Relaxed structures from a DFT study of SiOC(CH3)(CHC(CH3)(O)) adsorbed on Rh(111)

They can include metastable forms and reference structures, such as a clean host or a free molecule. Learned potentials proposed many of the starting structures, and made any amorphous part.

A slab (C5H7O2Rh64Si), relaxed in rev-vdW-DF2 with the first 32 atoms held:
79
Lattice="10.7803 0 0 -5.3901 9.336 0 0 0 25" pbc="T T F"
Rh 0 1.556 6
Rh 2.695 1.556 6
Rh 5.39 1.556 6
Rh 8.085 1.556 6
Rh -1.347 3.89 6
Rh 1.347 3.89 6
Rh 4.043 3.89 6
Rh 6.738 3.89 6
Rh -2.695 6.224 6
Rh 0 6.224 6
Rh 2.695 6.224 6
Rh 5.39 6.224 6
Rh -4.043 8.558 6
Rh -1.348 8.558 6
Rh 1.348 8.558 6
Rh 4.043 8.558 6
Rh 1.347 0.778 8.2
Rh 4.043 0.778 8.2
Rh 6.738 0.778 8.2
Rh 9.433 0.778 8.2
Rh 0 3.112 8.2
Rh 2.695 3.112 8.2
Rh 5.39 3.112 8.2
Rh 8.085 3.112 8.2
Rh -1.347 5.446 8.2
Rh 1.347 5.446 8.2
Rh 4.043 5.446 8.2
Rh 6.738 5.446 8.2
Rh -2.695 7.78 8.2
Rh 0 7.78 8.2
Rh 2.695 7.78 8.2
Rh 5.39 7.78 8.2
Rh -2.688 4.686 10.333
Rh 2.678 4.687 10.329
Rh 5.377 0.011 10.387
Rh 1.353 2.325 10.361
Rh 4.054 2.331 10.378
Rh 6.709 2.322 10.391
Rh 9.418 2.325 10.359
Rh -0.008 4.686 10.367
Rh 5.387 4.663 10.37
Rh -1.358 7.023 10.381
Rh 1.346 7.023 10.378
Rh 4.049 6.985 10.384
Rh 6.72 6.984 10.389
Rh -2.696 9.333 10.367
Rh 2.666 9.322 10.401
Rh 5.38 9.327 10.366
Rh -0.004 1.544 12.522
Rh 8.116 1.539 12.529
Rh 2.645 1.554 12.527
Rh -1.335 3.888 12.524
Rh 1.312 3.881 12.522
Rh 3.911 3.86 12.506
Rh 6.855 3.86 12.514
Rh -2.682 6.229 12.527
Rh -0.001 6.206 12.532
Rh 2.671 6.212 12.524
Rh -4.061 8.541 12.533
Rh 4.059 8.537 12.537
Rh 1.349 8.546 12.605
Rh -1.365 8.57 12.621
Rh 5.383 6.211 12.696
Rh 5.403 1.609 12.773
Si 5.372 4.293 14.178
O 0.61 8.223 14.5
C 4.662 0.922 14.709
C -0.606 8.775 14.659
H 3.655 1.281 14.956
C 5.72 1.861 14.957
H 7.833 2.228 15.133
H 7.372 0.489 15.256
H -1.536 6.936 15.31
O 5.323 3.146 15.42
C 7.075 1.514 15.501
C -1.52 8 15.588
H -2.546 8.393 15.567
H 7.035 1.625 16.601
H -1.129 8.084 16.619

A slab (C5H7O2Rh64Si), relaxed in rev-vdW-DF2 with the first 32 atoms held:
79
Lattice="10.7803 0 0 -5.3901 9.336 0 0 0 25" pbc="T T F"
Rh 0 1.556 6
Rh 2.695 1.556 6
Rh 5.39 1.556 6
Rh 8.085 1.556 6
Rh -1.347 3.89 6
Rh 1.347 3.89 6
Rh 4.043 3.89 6
Rh 6.738 3.89 6
Rh -2.695 6.224 6
Rh 0 6.224 6
Rh 2.695 6.224 6
Rh 5.39 6.224 6
Rh -4.043 8.558 6
Rh -1.348 8.558 6
Rh 1.348 8.558 6
Rh 4.043 8.558 6
Rh 1.347 0.778 8.2
Rh 4.043 0.778 8.2
Rh 6.738 0.778 8.2
Rh 9.433 0.778 8.2
Rh 0 3.112 8.2
Rh 2.695 3.112 8.2
Rh 5.39 3.112 8.2
Rh 8.085 3.112 8.2
Rh -1.347 5.446 8.2
Rh 1.347 5.446 8.2
Rh 4.043 5.446 8.2
Rh 6.738 5.446 8.2
Rh -2.695 7.78 8.2
Rh 0 7.78 8.2
Rh 2.695 7.78 8.2
Rh 5.39 7.78 8.2
Rh -2.688 4.681 10.337
Rh 2.686 4.679 10.34
Rh 5.383 0.021 10.387
Rh 8.077 0.003 10.367
Rh 10.777 0 10.359
Rh 1.36 2.326 10.371
Rh 4.043 2.334 10.373
Rh 6.697 2.317 10.391
Rh 9.422 2.334 10.366
Rh 0.026 4.655 10.401
Rh 5.366 4.652 10.405
Rh -1.356 7.01 10.368
Rh 1.346 7.013 10.364
Rh 4.048 6.99 10.378
Rh 6.727 6.991 10.377
Rh -2.701 9.335 10.354
Rh -0.034 1.545 12.515
Rh 8.086 1.537 12.543
Rh 6.866 3.844 12.501
Rh -1.326 3.899 12.532
Rh -2.673 6.241 12.536
Rh -0.014 6.249 12.53
Rh 2.651 6.292 12.52
Rh -1.35 8.549 12.517
Rh -4.059 8.561 12.522
Rh 1.335 8.591 12.541
Rh 4.037 8.568 12.536
Rh 2.66 1.52 12.575
Rh 1.323 3.921 12.602
Rh 3.944 3.917 12.566
Rh 5.389 6.282 12.653
Rh 5.373 1.611 12.862
Si 5.531 4.547 14.162
O 2.707 3.53 14.309
C 2.744 2.18 14.566
C 4.05 1.508 14.716
H 3.952 0.461 15.027
C 5.329 2.097 15.011
H 0.653 2.064 15.093
O 5.37 3.455 15.419
H 6.316 0.237 15.5
H 1.603 0.611 15.529
C 1.627 1.707 15.467
H 7.377 1.675 15.503
C 6.371 1.305 15.752
H 1.779 2.122 16.481
H 6.219 1.437 16.838

A slab (C5H7O2Rh64Si), relaxed in rev-vdW-DF2 with the first 32 atoms held:
79
Lattice="10.7803 0 0 -5.3901 9.336 0 0 0 25" pbc="T T F"
Rh 0 1.556 6
Rh 2.695 1.556 6
Rh 5.39 1.556 6
Rh 8.085 1.556 6
Rh -1.347 3.89 6
Rh 1.347 3.89 6
Rh 4.043 3.89 6
Rh 6.738 3.89 6
Rh -2.695 6.224 6
Rh 0 6.224 6
Rh 2.695 6.224 6
Rh 5.39 6.224 6
Rh -4.043 8.558 6
Rh -1.348 8.558 6
Rh 1.348 8.558 6
Rh 4.043 8.558 6
Rh 1.347 0.778 8.2
Rh 4.043 0.778 8.2
Rh 6.738 0.778 8.2
Rh 9.433 0.778 8.2
Rh 0 3.112 8.2
Rh 2.695 3.112 8.2
Rh 5.39 3.112 8.2
Rh 8.085 3.112 8.2
Rh -1.347 5.446 8.2
Rh 1.347 5.446 8.2
Rh 4.043 5.446 8.2
Rh 6.738 5.446 8.2
Rh -2.695 7.78 8.2
Rh 0 7.78 8.2
Rh 2.695 7.78 8.2
Rh 5.39 7.78 8.2
Rh 4.048 2.354 10.333
Rh 9.416 2.351 10.327
Rh 5.384 0.002 10.361
Rh 1.338 2.328 10.369
Rh 6.734 2.337 10.362
Rh -2.702 4.681 10.368
Rh 0.002 4.657 10.38
Rh 2.68 4.662 10.382
Rh 5.376 4.695 10.391
Rh -1.363 7.004 10.365
Rh 1.345 7.002 10.36
Rh 4.036 7.014 10.384
Rh 6.711 7.016 10.407
Rh -2.727 9.326 10.375
Rh 2.716 9.323 10.398
Rh 5.393 9.327 10.385
Rh -0.13 1.548 12.489
Rh 2.816 1.51 12.508
Rh 5.404 1.563 12.529
Rh 8.055 1.562 12.531
Rh -1.394 3.912 12.527
Rh 4.058 3.885 12.523
Rh 6.736 3.88 12.526
Rh -2.69 6.243 12.539
Rh -0.02 6.219 12.53
Rh 2.637 6.213 12.515
Rh -1.345 8.54 12.534
Rh 1.317 8.559 12.521
Rh 5.39 6.217 12.589
Rh 1.333 3.909 12.668
Rh -4.042 8.627 12.743
Rh 4.027 8.546 12.761
Si 1.353 2.078 14.141
O 4.891 6.349 14.565
C 4.222 7.463 14.811
C 4.857 8.752 14.782
C -4.449 8.952 14.835
H 2.317 6.482 15.099
H 9.673 0.236 15.228
H -3.765 6.954 15.346
O 1.209 0.951 15.357
H -2.535 8.25 15.522
C 2.924 7.282 15.559
C -3.597 7.996 15.643
H 2.335 8.208 15.596
H 3.162 6.963 16.589
H -3.856 8.11 16.713

A slab (C5H7O2Rh64Si), relaxed in rev-vdW-DF2 with the first 32 atoms held:
79
Lattice="10.7803 0 0 -5.3901 9.336 0 0 0 25" pbc="T T F"
Rh 0 1.556 6
Rh 2.695 1.556 6
Rh 5.39 1.556 6
Rh 8.085 1.556 6
Rh -1.347 3.89 6
Rh 1.347 3.89 6
Rh 4.043 3.89 6
Rh 6.738 3.89 6
Rh -2.695 6.224 6
Rh 0 6.224 6
Rh 2.695 6.224 6
Rh 5.39 6.224 6
Rh -4.043 8.558 6
Rh -1.348 8.558 6
Rh 1.348 8.558 6
Rh 4.043 8.558 6
Rh 1.347 0.778 8.2
Rh 4.043 0.778 8.2
Rh 6.738 0.778 8.2
Rh 9.433 0.778 8.2
Rh 0 3.112 8.2
Rh 2.695 3.112 8.2
Rh 5.39 3.112 8.2
Rh 8.085 3.112 8.2
Rh -1.347 5.446 8.2
Rh 1.347 5.446 8.2
Rh 4.043 5.446 8.2
Rh 6.738 5.446 8.2
Rh -2.695 7.78 8.2
Rh 0 7.78 8.2
Rh 2.695 7.78 8.2
Rh 5.39 7.78 8.2
Rh 2.688 0.017 10.335
Rh 8.087 0.015 10.336
Rh 10.774 0.007 10.357
Rh 1.349 2.349 10.371
Rh 4.049 2.323 10.383
Rh 6.72 2.319 10.384
Rh 9.423 2.343 10.368
Rh -0.005 4.69 10.394
Rh 2.686 4.68 10.386
Rh 5.38 4.667 10.361
Rh 8.079 4.668 10.363
Rh -4.04 7.005 10.358
Rh -1.327 6.997 10.389
Rh 1.331 6.995 10.402
Rh 4.025 7.002 10.374
Rh 0 9.329 10.369
Rh -0.01 1.565 12.53
Rh 2.652 1.573 12.531
Rh 8.104 1.573 12.536
Rh -1.367 3.895 12.528
Rh 1.335 3.887 12.533
Rh 4.049 3.872 12.533
Rh 6.721 3.882 12.533
Rh -2.732 6.211 12.527
Rh 5.399 6.22 12.511
Rh -1.465 8.534 12.509
Rh 1.443 8.531 12.516
Rh -4.071 8.569 12.523
Rh 4.058 8.58 12.517
Rh 2.721 6.211 12.604
Rh 5.38 1.573 12.679
Rh -0.037 6.236 12.939
Si -0.008 9.076 14.168
O 2.836 6.244 14.717
C 0.505 5.683 14.905
C -0.491 6.716 15.033
H 0.152 4.674 15.168
H -2.202 5.41 15.243
H -2.599 7.158 15.2
C 1.864 5.957 15.434
O -0.049 7.996 15.476
C -1.869 6.412 15.551
H -1.846 6.459 16.657
C 2.049 5.887 16.917
H 3.096 6.071 17.185
H 1.731 4.9 17.287
H 1.398 6.639 17.392

A slab (C5H7O2Rh64Si), relaxed in rev-vdW-DF2 with the first 32 atoms held:
79
Lattice="10.7803 0 0 -5.3901 9.336 0 0 0 25" pbc="T T F"
Rh 0 1.556 6
Rh 2.695 1.556 6
Rh 5.39 1.556 6
Rh 8.085 1.556 6
Rh -1.347 3.89 6
Rh 1.347 3.89 6
Rh 4.043 3.89 6
Rh 6.738 3.89 6
Rh -2.695 6.224 6
Rh 0 6.224 6
Rh 2.695 6.224 6
Rh 5.39 6.224 6
Rh -4.043 8.558 6
Rh -1.348 8.558 6
Rh 1.348 8.558 6
Rh 4.043 8.558 6
Rh 1.347 0.778 8.2
Rh 4.043 0.778 8.2
Rh 6.738 0.778 8.2
Rh 9.433 0.778 8.2
Rh 0 3.112 8.2
Rh 2.695 3.112 8.2
Rh 5.39 3.112 8.2
Rh 8.085 3.112 8.2
Rh -1.347 5.446 8.2
Rh 1.347 5.446 8.2
Rh 4.043 5.446 8.2
Rh 6.738 5.446 8.2
Rh -2.695 7.78 8.2
Rh 0 7.78 8.2
Rh 2.695 7.78 8.2
Rh 5.39 7.78 8.2
Rh 2.705 0.004 10.333
Rh 5.393 4.654 10.333
Rh 10.769 0 10.378
Rh -1.341 2.335 10.376
Rh 1.326 2.326 10.382
Rh 4.015 2.322 10.395
Rh 6.747 2.335 10.366
Rh -0.01 4.668 10.36
Rh 2.686 4.669 10.363
Rh 8.074 4.683 10.376
Rh -4.054 7.031 10.408
Rh -1.373 6.998 10.378
Rh 1.341 7.003 10.365
Rh 4.041 7.035 10.386
Rh 0.003 9.33 10.363
Rh 2.704 9.333 10.376
Rh 5.404 1.553 12.527
Rh 8.054 1.569 12.524
Rh -1.368 3.911 12.534
Rh 1.332 3.924 12.52
Rh 4.021 3.868 12.523
Rh 6.721 3.865 12.525
Rh 5.271 6.131 12.509
Rh -0.014 6.225 12.536
Rh 2.656 6.226 12.531
Rh -1.289 8.551 12.514
Rh 1.355 8.552 12.532
Rh 2.736 1.562 12.575
Rh -3.987 8.659 12.556
Rh -0.071 1.587 12.67
Rh -2.678 6.209 12.677
Rh 4.069 8.521 12.751
Si 6.488 7.016 14.171
O 1.855 0.627 14.312
C 0.749 1.352 14.64
C 10.23 0.726 14.718
C 4.538 8.626 14.842
H 1.829 3.186 15.018
H 9.443 1.377 15.112
H 2.446 8.904 15.347
O 5.628 7.826 15.351
C 1.024 2.58 15.469
H 3.03 7.222 15.481
H 0.123 3.2 15.574
C 3.3 8.276 15.639
H 1.361 2.263 16.472
H 3.509 8.421 16.715
